Relaxed crystal structures

SmBiO4 (I41/a), relaxed in HSE06:
{"group": "I4_1/a", "origin": 2, "cell": {"a": 5.395, "c": 11.384}, "sites": [["Sm", "4a", 0, 0.25, 0.125], ["Bi", "4b", 0, 0.25, 0.625], ["O", "16f", 0.1891, 0.0032, 0.2828]]}

BiSbTe (Pnma), relaxed in HSE06:
{"group": "Pnma", "cell": {"a": 8.519, "b": 4.262, "c": 11.112}, "sites": [["Bi", "4c", 0.137, 0.25, 0.2225], ["Sb", "4c", 0.1121, 0.25, 0.4912], ["Te", "4c", 0.0898, 0.25, 0.8461]]}

Bi2Sn2Te5 (P-3m1), relaxed in HSE06:
{"group": "P-3m1", "cell": {"a": 4.435, "c": 18.324}, "sites": [["Bi", "2c", 0, 0, 0.3145], ["Sn", "2d", "1/3", "2/3", 0.1023], ["Te", "1a", 0, 0, 0], ["Te", "2d", "1/3", "2/3", 0.4053], ["Te", "2d", "1/3", "2/3", 0.797]]}

Bi2Te (P-3m1), relaxed in HSE06:
{"group": "P-3m1", "cell": {"a": 4.455, "c": 18.574}, "sites": [["Bi", "2c", 0, 0, 0.3417], ["Bi", "2d", "1/3", "2/3", 0.1076], ["Bi", "2d", "1/3", "2/3", 0.4295], ["Te", "1a", 0, 0, 0], ["Te", "2d", "1/3", "2/3", 0.802]]}

BiGaO4 (Cmmm), relaxed in HSE06:
{"group": "Cmmm", "cell": {"a": 6.529, "b": 6.694, "c": 3.193}, "sites": [["Bi", "2a", 0, 0, 0], ["Ga", "2c", 0.5, 0, 0.5], ["O", "4g", 0.314, 0, 0], ["O", "4j", 0, 0.203, 0.5]]}
